Relaxed surfaces of LaSbTe3 (R3m)

Miller indices refer to the conventional cell with roughly a = 4.4 Å, c = 31.3 Å. A slab's termination, or an adsorbate's site, needn't be the most stable one. Unless it was free, the lattice is the bulk crystal's, which may come from another functional.

A (0001) slab (1 La, 1 Sb and 3 Te atoms), relaxed in r2SCAN+rVV10 with the first atom held:
5
Lattice="4.4425 0 0 -2.2212 3.8473 0 0 0 23.1216" pbc="T T F"
Te 0 2.565 11.673
Te 0 0 7.814
La 2.221 1.282 9.519
Sb 0 0 13.65
Te 2.221 1.282 15.241

A (11-20) slab (6 La, 6 Sb and 18 Te atoms), relaxed in r2SCAN+rVV10:
30
Lattice="7.6946 0 0 2.5649 10.4757 0 0 0 26.7461" pbc="T T F"
Te 7.837 7.357 7.035
La 5.147 8.575 7.609
Te 0.07 0.133 7.78
Te 2.43 3.642 8.111
Sb 4.729 2.077 8.221
La 9.019 8.332 9.694
Sb 1.06 1.848 9.847
Te 4.082 6.748 9.754
Te 6.386 10.403 9.93
Te 6.319 3.526 10.09
Te 7.842 6.616 12.078
La 5.161 8.229 12.306
Te 2.612 10.251 12.259
Te 2.713 3.553 12.387
Sb 5.141 1.972 12.499
Sb 1.294 1.972 14.247
Te 6.561 3.553 14.359
La 9.008 8.229 14.441
Te 6.459 10.251 14.487
Te 3.995 6.616 14.668
Te 2.472 3.526 16.657
Te 10.233 10.403 16.816
Sb 4.907 1.848 16.899
Te 7.929 6.748 16.992
La 5.172 8.332 17.052
Sb 0.882 2.077 18.526
Te 6.277 3.642 18.635
Te 3.917 0.133 18.966
La 8.995 8.575 19.138
Te 3.99 7.357 19.711

A (0 1 -1 11) slab (6 La, 6 Sb and 18 Te atoms), relaxed in r2SCAN+rVV10 with the first 14 atoms held:
30
Lattice="4.4425 0 0 2.2212 17.571 0 0 0 30.0569" pbc="T T F"
Te 2.221 15.35 12.407
Sb 4.442 7.475 12.559
Te 2.221 9.446 13.062
La 4.442 17.429 13.056
Te 4.442 2.135 13.971
Te 4.442 12.261 14.701
Sb 2.221 4.387 14.853
La 2.221 14.34 15.35
Te 4.442 6.358 15.356
Te 4.442 16.617 16.265
Te 2.221 9.172 16.995
Sb 4.442 1.298 17.146
Te 2.221 3.269 17.649
La 4.442 11.251 17.643
Te 4.442 4.19 7.788
La 2.221 6.197 8.66
Te 4.442 8.279 9.52
Te 2.221 0.823 10.126
Sb 2.221 10.689 10.415
La 4.442 2.918 10.64
Te 4.443 12.465 10.86
Te 2.221 5.153 11.7
Te 2.221 13.624 18.621
Sb 4.442 15.978 19.419
Te 4.442 6.003 19.772
La 2.221 8.046 19.929
Te 4.442 0.293 19.99
Te 4.442 10.506 20.836
Sb 2.221 12.781 21.338
Te 4.442 14.725 22.077

A (01-18) slab (6 La, 6 Sb and 18 Te atoms), relaxed in r2SCAN+rVV10 with the first 12 atoms held:
30
Lattice="4.4425 0 0 0 14.6627 0 0 0 30.9533" pbc="T T F"
Te 2.221 10.984 12.139
Te 0 14.02 13.317
La 2.221 1.512 13.633
Te 0 3.904 14.181
Sb 2.221 6.266 14.699
Te 0 8.292 14.887
Te 2.221 11.328 16.066
La 0 13.483 16.381
Te 2.221 1.213 16.929
Sb 0 3.574 17.447
Te 2.221 5.6 17.636
Te 0 8.636 18.815
Te 0 4.958 7.731
La 2.221 7.067 8.269
Te 0 9.314 8.737
Sb 2.221 11.858 9.35
Te 0 13.672 9.51
Te 2.221 2.021 10.579
La 0 4.176 10.775
Te 2.221 6.544 11.398
Sb 0 8.994 11.757
La 2.221 10.739 19.152
Te 0 13.228 19.703
Sb 2.221 1.152 20.132
Te 0 3.114 20.457
Te 2.221 5.887 21.897
La 0 7.976 21.869
Te 2.221 10.486 22.408
Sb 0 12.903 22.516
Te 2.221 0.248 22.945
